Relaxed crystal structures

Hf3Ni3Sb4 (I-43d), relaxed in HSEsol:
{"group": "I-43d", "cell": {"a": 8.943}, "sites": [["Hf", "12a", 0.375, 0, 0.25], ["Ni", "12b", 0.875, 0, 0.25], ["Sb", "16c", 0.0823, 0.0823, 0.0823]]}

Sr3Cd3Sb4 (I-43d), relaxed in r2SCAN:
{"group": "I-43d", "cell": {"a": 10.627}, "sites": [["Sr", "12a", 0.375, 0, 0.25], ["Cd", "12b", 0.875, 0, 0.25], ["Sb", "16c", 0.0763, 0.0763, 0.0763]]}

Sr3Hg3Sb4 (I-43d), relaxed in r2SCAN:
{"group": "I-43d", "cell": {"a": 10.608}, "sites": [["Sr", "12a", 0.375, 0, 0.25], ["Hg", "12b", 0.875, 0, 0.25], ["Sb", "16c", 0.0812, 0.0812, 0.0812]]}

Ba3Hg3Sb4 (I-43d), relaxed in r2SCAN:
{"group": "I-43d", "cell": {"a": 10.915}, "sites": [["Ba", "12a", 0.375, 0, 0.25], ["Hg", "12b", 0.875, 0, 0.25], ["Sb", "16c", 0.0801, 0.0801, 0.0801]]}

Ca3Hg3Sb4 (P21/m), relaxed in r2SCAN:
{"group": "P2_1/m", "cell": {"a": 8.123, "b": 4.646, "c": 15.657, "beta": 89.39}, "sites": [["Ca", "2e", 0.7796, 0.25, -0.0071], ["Ca", "2e", 0.7586, 0.25, 0.2583], ["Ca", "2e", 0.786, 0.25, 0.7449], ["Hg", "2e", 0.4179, 0.25, 0.1297], ["Hg", "2e", 0.0781, 0.25, 0.4234], ["Hg", "2e", 0.4399, 0.25, 0.5677], ["Sb", "2e", 0.0714, 0.25, 0.1315], ["Sb", "2e", 0.3828, 0.25, 0.8762], ["Sb", "2e", 0.4093, 0.25, 0.3659], ["Sb", "2e", 0.1035, 0.25, 0.6186]]}

Ca3Hg3Sb4 (Cm), relaxed in r2SCAN:
{"group": "Cm", "cell": {"a": 17.123, "b": 4.599, "c": 7.596, "beta": 89.99}, "sites": [["Ca", "2a", 0.698, 0, 0.03], ["Ca", "2a", 0.4674, 0, 0.1815], ["Ca", "2a", 0.5196, 0, 0.6643], ["Hg", "2a", 0.2041, 0, 0.6765], ["Hg", "2a", 0.0818, 0, 0.3643], ["Hg", "2a", 0.9027, 0, 0.8188], ["Sb", "2a", 0.0672, 0, -0.0386], ["Sb", "2a", 0.9195, 0, 0.4453], ["Sb", "2a", 0.3197, 0, 0.9404], ["Sb", "2a", 0.6909, 0, 0.4447]]}

Ca3Hg3Sb4 (Cmc21), relaxed in r2SCAN:
{"group": "Cmc2_1", "cell": {"a": 9.289, "b": 16.484, "c": 7.683}, "sites": [["Ca", "4a", 0, 0.2395, 0], ["Ca", "8b", 0.2414, 0.0077, 0.0241], ["Hg", "4a", 0, 0.3714, 0.6486], ["Hg", "8b", 0.2318, 0.1753, 0.6729], ["Sb", "4a", 0, 0.074, 0.7766], ["Sb", "4a", 0, 0.4204, 0.2771], ["Sb", "8b", 0.2276, 0.1633, 0.2897]]}
